Relaxed structures from a DFT study of Os on Co's site at the basal ⟨a⟩ edge dislocation in Co (P63/mmc)

They can include metastable forms and reference structures, such as a clean host or a free molecule. Learned potentials proposed many of the starting structures, and made any amorphous part.

The defect in the dipole's cell (Co743Os, net moment 1232.6 μB), relaxed in RPBE with the first 504 atoms held:
744
Lattice="39.1538 0 0 0.0682 24.4975 2.1788 0 0 8.7151" pbc="T T T"
Co 9.427 5.296 0.511
Co 12.111 5.293 0.528
Co 4.012 5.225 0.642
Co 6.728 5.303 0.561
Co 14.832 5.261 0.603
Co 38.115 0.956 0.746
Co 1.569 1.085 0.725
Co 4.181 1.202 0.7
Co 14.694 1.227 0.691
Co 6.795 1.272 0.68
Co 9.428 1.291 0.673
Co 12.07 1.279 0.676
Co 32.853 4.818 0.712
Co 35.397 4.888 0.71
Co 37.952 4.985 0.704
Co 1.378 5.101 0.686
Co 17.511 5.135 0.667
Co 35.516 0.841 0.763
Co 5.88 9.446 0.857
Co 10.704 9.447 0.927
Co 8.297 9.457 0.914
Co 13.114 9.45 0.887
Co 8.098 3.301 1.234
Co 10.758 3.294 1.22
Co 2.815 3.167 1.345
Co 16.056 3.208 1.316
Co 5.452 3.277 1.287
Co 13.414 3.287 1.257
Co 34.178 2.823 1.438
Co 36.756 2.914 1.421
Co 0.197 3.033 1.391
Co 26.546 6.84 1.409
Co 29.05 6.818 1.407
Co 31.555 6.834 1.409
Co 24.046 6.899 1.417
Co 34.058 6.886 1.416
Co 21.556 6.989 1.432
Co 36.555 6.968 1.428
Co 39.034 7.077 1.449
Co 26.615 10.937 1.364
Co 29.065 10.918 1.356
Co 31.516 10.929 1.363
Co 24.162 10.996 1.392
Co 33.972 10.98 1.388
Co 21.711 11.099 1.433
Co 36.426 11.074 1.426
Co 36.335 15.195 1.408
Co 19.091 7.109 1.463
Co 2.326 7.209 1.496
Co 16.668 7.256 1.538
Co 19.27 11.233 1.478
Co 38.873 11.199 1.466
Co 2.159 11.333 1.507
Co 16.831 11.371 1.524
Co 38.774 15.333 1.453
Co 2.073 15.455 1.482
Co 4.541 15.55 1.504
Co 7.018 15.61 1.521
Co 9.498 15.634 1.53
Co 11.977 15.621 1.527
Co 14.454 15.571 1.511
Co 4.726 7.351 1.606
Co 4.603 11.448 1.552
Co 7.053 11.51 1.598
Co 9.497 11.519 1.625
Co 11.937 11.513 1.614
Co 14.385 11.471 1.573
Co 7.105 7.394 1.748
Co 14.284 7.38 1.679
Co 9.499 7.357 1.81
Co 11.901 7.366 1.789
Co 8.084 5.301 2.708
Co 10.768 5.293 2.689
Co 13.466 5.29 2.739
Co 31.512 12.983 2.747
Co 2.685 5.163 2.847
Co 16.184 5.202 2.819
Co 5.364 5.279 2.782
Co 24.104 8.946 2.848
Co 26.58 8.887 2.831
Co 29.059 8.865 2.824
Co 31.539 8.88 2.83
Co 34.017 8.931 2.846
Co 33.962 13.03 2.791
Co 36.408 13.135 2.837
Co 36.248 17.255 2.838
Co 36.815 0.895 2.934
Co 0.264 1.021 2.915
Co 2.875 1.147 2.892
Co 5.487 1.244 2.867
Co 16.001 1.18 2.883
Co 8.109 1.286 2.854
Co 10.75 1.288 2.852
Co 13.384 1.26 2.861
Co 31.582 4.795 2.891
Co 34.124 4.849 2.89
Co 36.673 4.933 2.886
Co 0.084 5.042 2.875
Co 18.818 5.07 2.862
Co 21.639 9.041 2.872
Co 36.488 9.019 2.867
Co 38.945 9.135 2.894
Co 19.189 9.169 2.905
Co 2.234 9.27 2.934
Co 38.848 13.268 2.879
Co 2.138 13.397 2.919
Co 16.854 13.429 2.932
Co 38.682 17.392 2.898
Co 2 17.507 2.923
Co 4.494 17.596 2.936
Co 14.507 17.618 2.94
Co 6.996 17.656 2.944
Co 9.501 17.681 2.947
Co 12.005 17.668 2.946
Co 1.774 21.559 2.94
Co 4.356 21.657 2.92
Co 6.929 21.723 2.91
Co 12.077 21.736 2.91
Co 14.652 21.68 2.919
Co 9.502 21.751 2.907
Co 34.22 0.796 2.95
Co 16.754 9.315 2.956
Co 4.665 9.403 2.997
Co 14.325 9.43 3.032
Co 4.591 13.5 2.958
Co 14.402 13.522 2.971
Co 7.047 13.562 2.987
Co 9.499 13.581 2.998
Co 11.949 13.57 2.994
Co 35.703 21.3 3.024
Co 38.328 21.434 2.974
Co 9.501 9.449 3.107
Co 7.091 9.462 3.068
Co 11.908 9.45 3.091
Co 6.774 3.299 3.437
Co 9.428 3.297 3.399
Co 12.088 3.293 3.412
Co 1.503 3.099 3.549
Co 4.133 3.23 3.496
Co 14.736 3.26 3.465
Co 27.841 10.923 3.537
Co 30.29 10.92 3.536
Co 35.466 2.864 3.609
Co 38.051 2.971 3.586
Co 27.798 6.824 3.586
Co 30.302 6.821 3.586
Co 22.799 6.94 3.602
Co 25.295 6.865 3.591
Co 32.807 6.855 3.591
Co 35.308 6.923 3.6
Co 20.319 7.046 3.622
Co 37.798 7.02 3.615
Co 1.109 7.141 3.646
Co 32.744 10.949 3.552
Co 22.936 11.042 3.591
Co 25.389 10.961 3.555
Co 35.2 11.022 3.585
Co 37.65 11.134 3.625
Co 20.49 11.164 3.634
Co 35.12 15.127 3.555
Co 37.553 15.265 3.612
Co 0.845 15.397 3.647
Co 3.142 19.59 3.646
Co 5.689 19.667 3.643
Co 8.231 19.712 3.642
Co 10.772 19.718 3.642
Co 13.314 19.685 3.644
Co 36.955 23.383 3.635
Co 0.411 23.512 3.613
Co 3.012 23.633 3.595
Co 5.606 23.722 3.579
Co 13.402 23.739 3.573
Co 8.2 23.768 3.565
Co 10.802 23.773 3.561
Co 17.873 7.18 3.671
Co 3.531 7.281 3.721
Co 0.939 11.266 3.665
Co 18.051 11.304 3.68
Co 3.38 11.396 3.708
Co 15.61 11.429 3.727
Co 3.305 15.506 3.672
Co 15.69 15.533 3.68
Co 5.779 15.585 3.692
Co 8.258 15.627 3.706
Co 10.738 15.632 3.709
Co 13.216 15.601 3.699
Co 37.147 19.369 3.677
Co 0.583 19.487 3.654
Co 15.473 7.331 3.782
Co 5.828 11.487 3.755
Co 8.277 11.519 3.794
Co 10.717 11.517 3.803
Co 13.16 11.499 3.775
Co 5.916 7.396 3.861
Co 13.095 7.382 3.925
Co 8.299 7.373 3.97
Co 10.701 7.354 3.988
Co 6.728 5.302 4.919
Co 9.427 5.296 4.868
Co 12.111 5.294 4.886
Co 32.736 12.999 4.946
Co 14.694 1.227 5.049
Co 6.795 1.272 5.037
Co 9.428 1.291 5.031
Co 12.07 1.279 5.034
Co 1.378 5.101 5.043
Co 17.511 5.135 5.024
Co 4.011 5.226 4.999
Co 14.831 5.261 4.96
Co 25.342 8.911 5.017
Co 27.82 8.871 5.004
Co 30.299 8.868 5.004
Co 32.779 8.901 5.016
Co 22.87 8.989 5.038
Co 35.254 8.971 5.035
Co 35.186 13.076 4.993
Co 37.628 13.2 5.037
Co 35.048 17.182 4.961
Co 35.516 0.841 5.121
Co 38.115 0.956 5.104
Co 1.569 1.085 5.083
Co 4.181 1.202 5.058
Co 32.853 4.818 5.07
Co 35.397 4.888 5.068
Co 37.952 4.985 5.061
Co 20.412 9.102 5.065
Co 37.719 9.074 5.058
Co 1.014 9.201 5.09
Co 17.97 9.241 5.106
Co 3.45 9.34 5.14
Co 0.915 13.334 5.078
Co 18.077 13.368 5.088
Co 3.363 13.453 5.117
Co 15.628 13.481 5.131
Co 37.459 17.326 5.054
Co 0.76 17.452 5.092
Co 3.245 17.555 5.109
Co 5.744 17.63 5.119
Co 13.257 17.647 5.123
Co 8.248 17.673 5.125
Co 10.753 17.679 5.126
Co 0.477 21.499 5.134
Co 3.067 21.612 5.108
Co 5.642 21.695 5.093
Co 8.215 21.742 5.087
Co 10.789 21.749 5.087
Co 13.364 21.713 5.092
Co 5.88 9.446 5.214
Co 15.539 9.382 5.171
Co 13.114 9.45 5.245
Co 5.819 13.536 5.153
Co 8.274 13.576 5.174
Co 10.724 13.579 5.176
Co 13.175 13.552 5.164
Co 37.018 21.367 5.176
Co 10.704 9.447 5.285
Co 8.297 9.457 5.272
Co 5.452 3.278 5.645
Co 8.099 3.301 5.591
Co 10.759 3.294 5.577
Co 13.414 3.287 5.615
Co 0.197 3.033 5.748
Co 2.815 3.167 5.703
Co 16.056 3.208 5.674
Co 26.615 10.937 5.722
Co 29.065 10.918 5.714
Co 31.516 10.929 5.72
Co 24.162 10.996 5.749
Co 33.972 10.98 5.746
Co 33.904 15.072 5.696
Co 6.902 23.75 5.75
Co 9.5 23.775 5.739
Co 12.103 23.761 5.744
Co 34.178 2.823 5.795
Co 36.756 2.914 5.778
Co 26.546 6.84 5.767
Co 29.05 6.818 5.765
Co 31.555 6.834 5.767
Co 24.046 6.899 5.774
Co 34.058 6.886 5.774
Co 21.556 6.989 5.789
Co 36.555 6.968 5.786
Co 19.091 7.109 5.82
Co 39.034 7.077 5.806
Co 21.711 11.099 5.791
Co 36.426 11.074 5.784
Co 19.27 11.233 5.835
Co 38.873 11.199 5.823
Co 36.335 15.195 5.766
Co 38.774 15.333 5.81
Co 2.073 15.455 5.839
Co 38.447 19.429 5.842
Co 1.865 19.542 5.828
Co 4.416 19.633 5.823
Co 6.96 19.694 5.821
Co 9.501 19.72 5.82
Co 12.043 19.706 5.822
Co 14.587 19.655 5.824
Co 35.649 23.324 5.827
Co 38.261 23.447 5.803
Co 1.712 23.575 5.783
Co 4.309 23.683 5.766
Co 14.7 23.706 5.76
Co 2.326 7.209 5.854
Co 16.668 7.256 5.895
Co 2.159 11.333 5.865
Co 4.603 11.448 5.91
Co 16.831 11.371 5.882
Co 14.385 11.471 5.93
Co 4.541 15.55 5.861
Co 7.018 15.61 5.879
Co 9.498 15.634 5.888
Co 11.977 15.621 5.884
Co 14.454 15.571 5.869
Co 35.831 19.305 5.878
Co 4.726 7.352 5.964
Co 14.284 7.38 6.036
Co 7.053 11.51 5.956
Co 9.497 11.519 5.982
Co 11.937 11.513 5.972
Co 7.105 7.393 6.106
Co 11.901 7.366 6.147
Co 9.498 7.357 6.167
Co 10.768 5.293 7.047
Co 5.364 5.28 7.14
Co 8.084 5.301 7.065
Co 13.467 5.29 7.097
Co 31.512 12.983 7.104
Co 33.962 13.03 7.148
Co 2.875 1.147 7.249
Co 5.487 1.244 7.225
Co 16.001 1.18 7.24
Co 8.109 1.286 7.211
Co 10.75 1.288 7.21
Co 13.385 1.26 7.218
Co 31.582 4.795 7.249
Co 34.124 4.849 7.248
Co 36.673 4.933 7.244
Co 0.084 5.042 7.233
Co 18.818 5.07 7.22
Co 2.685 5.163 7.205
Co 16.184 5.202 7.176
Co 24.104 8.946 7.205
Co 26.58 8.887 7.188
Co 29.059 8.865 7.181
Co 31.539 8.88 7.188
Co 34.017 8.931 7.204
Co 21.639 9.041 7.229
Co 36.488 9.019 7.225
Co 36.408 13.135 7.194
Co 38.848 13.268 7.237
Co 36.248 17.255 7.195
Co 34.22 0.796 7.308
Co 36.815 0.895 7.292
Co 0.264 1.021 7.273
Co 38.945 9.135 7.252
Co 19.189 9.169 7.262
Co 2.234 9.27 7.291
Co 16.754 9.314 7.314
Co 2.138 13.397 7.276
Co 16.854 13.429 7.289
Co 4.591 13.5 7.315
Co 14.402 13.522 7.328
Co 7.047 13.562 7.345
Co 38.682 17.392 7.256
Co 2 17.507 7.28
Co 4.494 17.596 7.293
Co 14.507 17.618 7.297
Co 6.996 17.656 7.302
Co 9.501 17.681 7.305
Co 12.005 17.668 7.304
Co 38.328 21.434 7.332
Co 1.774 21.558 7.298
Co 4.356 21.658 7.278
Co 6.929 21.723 7.268
Co 12.077 21.736 7.267
Co 14.652 21.68 7.276
Co 9.502 21.751 7.265
Co 4.665 9.403 7.354
Co 14.325 9.43 7.389
Co 7.091 9.461 7.426
Co 11.908 9.45 7.449
Co 9.499 13.581 7.356
Co 11.949 13.57 7.351
Co 35.703 21.3 7.382
Co 9.501 9.449 7.464
Co 6.773 3.299 7.794
Co 9.428 3.296 7.756
Co 12.088 3.293 7.769
Co 14.736 3.26 7.823
Co 38.051 2.971 7.944
Co 1.503 3.099 7.906
Co 4.133 3.23 7.853
Co 27.798 6.824 7.944
Co 30.302 6.821 7.944
Co 25.295 6.865 7.948
Co 32.807 6.855 7.948
Co 27.841 10.923 7.894
Co 30.29 10.92 7.894
Co 32.744 10.949 7.909
Co 22.936 11.042 7.948
Co 25.389 10.961 7.912
Co 35.2 11.022 7.943
Co 35.12 15.127 7.912
Co 5.605 23.722 7.937
Co 13.402 23.739 7.93
Co 8.2 23.768 7.922
Co 10.802 23.773 7.919
Co 35.466 2.864 7.967
Co 22.799 6.94 7.959
Co 35.308 6.923 7.958
Co 20.319 7.046 7.98
Co 37.798 7.02 7.973
Co 1.109 7.141 8.003
Co 17.873 7.18 8.028
Co 37.65 11.134 7.982
Co 20.49 11.164 7.992
Co 0.939 11.266 8.022
Co 18.051 11.304 8.037
Co 37.553 15.265 7.969
Co 0.845 15.397 8.005
Co 3.305 15.506 8.03
Co 15.69 15.532 8.037
Co 5.779 15.585 8.049
Co 37.147 19.368 8.035
Co 0.583 19.487 8.012
Co 3.142 19.59 8.003
Co 5.689 19.667 8
Co 8.231 19.712 7.999
Co 10.772 19.718 8
Co 13.314 19.685 8.001
Co 36.955 23.383 7.993
Co 0.411 23.512 7.971
Co 3.012 23.633 7.953
Co 3.531 7.281 8.078
Co 15.473 7.33 8.139
Co 3.38 11.396 8.066
Co 15.61 11.429 8.085
Co 5.828 11.487 8.112
Co 13.16 11.5 8.132
Co 8.258 15.627 8.063
Co 10.738 15.632 8.067
Co 13.216 15.601 8.056
Co 5.916 7.397 8.218
Co 8.276 11.519 8.152
Co 10.717 11.517 8.16
Co 8.298 7.372 8.327
Co 10.701 7.354 8.346
Co 13.095 7.382 8.282
Co 32.736 12.999 9.303
Co 35.186 13.076 9.35
Co 35.048 17.182 9.318
Co 25.342 8.911 9.374
Co 27.82 8.871 9.362
Co 30.299 8.868 9.361
Co 32.779 8.901 9.373
Co 22.87 8.989 9.395
Co 35.254 8.971 9.392
Co 20.412 9.102 9.423
Co 37.719 9.074 9.416
Co 1.014 9.201 9.448
Co 37.628 13.2 9.395
Co 0.915 13.334 9.435
Co 18.077 13.368 9.446
Co 37.459 17.326 9.411
Co 0.76 17.452 9.449
Co 5.642 21.695 9.45
Co 8.215 21.742 9.444
Co 10.789 21.749 9.444
Co 13.364 21.713 9.449
Co 17.97 9.241 9.464
Co 3.45 9.34 9.498
Co 15.539 9.382 9.529
Co 3.363 13.453 9.475
Co 5.819 13.536 9.511
Co 15.628 13.481 9.489
Co 8.274 13.576 9.531
Co 10.724 13.579 9.534
Co 13.175 13.551 9.521
Co 3.245 17.555 9.466
Co 5.744 17.63 9.477
Co 13.257 17.647 9.48
Co 8.248 17.673 9.482
Co 10.753 17.679 9.484
Co 37.018 21.367 9.533
Co 0.477 21.499 9.492
Co 3.066 21.612 9.465
Co 33.904 15.072 10.053
Co 1.712 23.575 10.14
Co 4.309 23.683 10.124
Co 6.902 23.75 10.108
Co 14.7 23.706 10.117
Co 9.5 23.776 10.097
Co 12.103 23.761 10.102
Co 35.831 19.305 10.236
Co 38.447 19.429 10.2
Co 1.865 19.542 10.185
Co 4.416 19.632 10.18
Co 6.96 19.694 10.178
Co 9.501 19.72 10.178
Co 12.043 19.706 10.179
Co 14.587 19.655 10.181
Co 35.649 23.324 10.184
Co 38.261 23.447 10.16
Co 19.921 0.99 0.742
Co 17.308 1.121 0.717
Co 25.226 4.829 0.71
Co 27.77 4.787 0.712
Co 30.312 4.783 0.713
Co 22.677 4.906 0.705
Co 20.112 5.011 0.694
Co 27.731 0.742 0.788
Co 30.329 0.729 0.793
Co 25.126 0.777 0.779
Co 32.925 0.763 0.779
Co 22.524 0.872 0.758
Co 24.245 15.084 1.341
Co 23.879 2.84 1.432
Co 26.458 2.776 1.444
Co 29.034 2.752 1.449
Co 31.607 2.767 1.446
Co 21.293 2.942 1.41
Co 18.687 3.07 1.37
Co 21.818 15.224 1.413
Co 19.378 15.364 1.459
Co 16.924 15.484 1.489
Co 29.079 17.143 2.542
Co 26.68 17.113 2.58
Co 31.478 17.116 2.582
Co 26.629 12.986 2.748
Co 29.071 12.98 2.728
Co 24.302 17.126 2.716
Co 33.857 17.119 2.71
Co 24.179 13.044 2.793
Co 21.736 13.16 2.84
Co 21.91 17.282 2.843
Co 21.226 0.925 2.93
Co 18.615 1.056 2.909
Co 26.499 4.804 2.89
Co 29.041 4.781 2.892
Co 23.953 4.864 2.887
Co 21.397 4.956 2.88
Co 19.298 13.3 2.887
Co 19.475 17.421 2.902
Co 17 17.534 2.926
Co 17.23 21.589 2.937
Co 29.027 0.727 2.973
Co 31.628 0.74 2.966
Co 23.827 0.822 2.954
Co 26.425 0.758 2.972
Co 22.441 21.327 3.015
Co 19.829 21.466 2.97
Os 25.106 21.226 3.078
Co 27.771 21.206 3.117
Co 30.416 21.201 3.125
Co 33.067 21.208 3.081
Co 27.872 15.046 3.432
Co 30.279 15.045 3.432
Co 17.374 3.14 3.524
Co 25.459 15.046 3.483
Co 32.691 15.042 3.481
Co 25.169 2.804 3.618
Co 27.747 2.759 3.626
Co 30.321 2.753 3.627
Co 32.892 2.79 3.622
Co 22.587 2.887 3.601
Co 19.993 3.002 3.571
Co 23.03 15.145 3.56
Co 20.598 15.294 3.618
Co 15.86 19.616 3.647
Co 21.208 23.415 3.631
Co 18.598 23.546 3.608
Co 15.997 23.662 3.589
Co 18.153 15.428 3.654
Co 23.633 19.239 3.727
Co 34.491 19.244 3.731
Co 21.003 19.396 3.675
Co 18.417 19.518 3.655
Co 29.092 23.213 3.683
Co 31.727 23.219 3.677
Co 23.808 23.32 3.668
Co 26.477 23.259 3.691
Co 34.343 23.275 3.661
Co 26.432 19.173 3.829
Co 29.084 19.202 3.847
Co 31.771 19.197 3.81
Co 27.879 17.131 4.731
Co 30.282 17.134 4.731
Co 25.488 17.1 4.819
Co 32.668 17.101 4.815
Co 25.404 13.008 4.949
Co 27.851 12.98 4.912
Co 30.29 12.979 4.912
Co 22.956 13.096 4.996
Co 20.517 13.229 5.043
Co 23.108 17.192 4.973
Co 25.126 0.774 5.139
Co 32.924 0.762 5.137
Co 22.527 0.866 5.121
Co 19.921 0.989 5.099
Co 17.308 1.121 5.075
Co 25.227 4.83 5.068
Co 27.77 4.787 5.07
Co 30.312 4.783 5.071
Co 22.678 4.905 5.063
Co 20.112 5.011 5.052
Co 20.697 17.354 5.058
Co 18.24 17.481 5.095
Co 15.755 17.579 5.113
Co 18.527 21.531 5.129
Co 15.94 21.638 5.105
Co 27.727 0.734 5.152
Co 30.329 0.727 5.15
Co 34.385 21.243 5.231
Co 21.133 21.397 5.172
Co 26.445 21.207 5.306
Co 29.092 21.205 5.308
Co 31.744 21.198 5.286
Co 23.753 21.263 5.253
Co 26.668 15.041 5.631
Co 29.076 15.049 5.605
Co 31.483 15.038 5.63
Co 18.687 3.069 5.728
Co 24.245 15.086 5.701
Co 29.033 2.75 5.806
Co 23.881 2.84 5.789
Co 26.456 2.775 5.8
Co 31.606 2.766 5.804
Co 21.293 2.941 5.767
Co 21.813 15.217 5.773
Co 19.377 15.364 5.817
Co 16.923 15.484 5.846
Co 19.704 19.458 5.841
Co 17.136 19.569 5.829
Co 33.038 23.241 5.85
Co 25.137 23.255 5.844
Co 22.512 23.352 5.827
Co 19.9 23.481 5.797
Co 17.295 23.609 5.777
Co 25.022 19.218 5.937
Co 22.313 19.326 5.872
Co 27.776 23.218 5.865
Co 30.414 23.212 5.86
Co 27.752 19.2 6.017
Co 30.427 19.2 6.015
Co 33.132 19.204 5.952
Co 26.686 17.114 6.937
Co 29.082 17.143 6.899
Co 31.479 17.115 6.94
Co 26.63 12.987 7.105
Co 29.071 12.979 7.086
Co 24.307 17.14 7.074
Co 33.858 17.12 7.067
Co 26.499 4.803 7.248
Co 29.041 4.78 7.249
Co 23.953 4.863 7.244
Co 21.398 4.955 7.237
Co 24.178 13.044 7.151
Co 21.736 13.16 7.2
Co 19.298 13.3 7.245
Co 21.911 17.28 7.202
Co 29.028 0.723 7.331
Co 31.627 0.74 7.323
Co 23.826 0.817 7.305
Co 26.427 0.751 7.322
Co 21.225 0.922 7.288
Co 18.615 1.056 7.267
Co 19.474 17.421 7.26
Co 17 17.534 7.284
Co 19.826 21.466 7.327
Co 17.231 21.588 7.294
Co 25.099 21.222 7.43
Co 33.066 21.208 7.439
Co 22.442 21.326 7.379
Co 27.767 21.202 7.477
Co 30.419 21.2 7.482
Co 25.459 15.046 7.837
Co 27.872 15.047 7.79
Co 30.279 15.045 7.79
Co 32.691 15.042 7.838
Co 19.994 3.002 7.928
Co 17.374 3.14 7.881
Co 23.032 15.15 7.917
Co 15.997 23.663 7.947
Co 25.169 2.802 7.974
Co 27.745 2.757 7.981
Co 30.319 2.752 7.984
Co 32.892 2.79 7.979
Co 22.589 2.886 7.957
Co 20.598 15.294 7.976
Co 18.153 15.427 8.012
Co 21.002 19.396 8.03
Co 18.417 19.517 8.012
Co 15.86 19.615 8.005
Co 26.451 23.227 8.031
Co 29.092 23.209 8.04
Co 31.728 23.219 8.035
Co 23.826 23.294 8.012
Co 34.344 23.275 8.018
Co 21.207 23.413 7.988
Co 18.597 23.546 7.965
Co 34.492 19.244 8.089
Co 23.654 19.265 8.074
Co 26.379 19.193 8.155
Co 29.083 19.203 8.203
Co 31.771 19.195 8.168
Co 27.881 17.138 9.087
Co 30.283 17.135 9.089
Co 25.498 17.09 9.173
Co 32.669 17.1 9.173
Co 25.404 13.009 9.305
Co 27.851 12.98 9.27
Co 30.291 12.979 9.269
Co 23.115 17.209 9.324
Co 22.956 13.097 9.354
Co 20.517 13.231 9.401
Co 20.699 17.355 9.416
Co 18.241 17.481 9.453
Co 15.755 17.579 9.47
Co 21.134 21.398 9.528
Co 18.527 21.531 9.488
Co 15.94 21.639 9.462
Co 26.44 21.201 9.601
Co 31.743 21.198 9.644
Co 34.385 21.242 9.588
Co 23.765 21.261 9.557
Co 29.089 21.204 9.666
Co 26.669 15.039 9.989
Co 31.483 15.039 9.988
Co 29.076 15.051 9.961
Co 17.296 23.608 10.135
Co 22.312 19.333 10.226
Co 19.704 19.459 10.199
Co 17.136 19.57 10.186
Co 27.767 23.213 10.217
Co 30.411 23.21 10.218
Co 33.038 23.24 10.207
Co 22.518 23.347 10.179
Co 25.138 23.261 10.198
Co 19.901 23.48 10.155
Co 25.012 19.192 10.286
Co 33.131 19.203 10.309
Co 27.735 19.204 10.368
Co 30.422 19.2 10.372
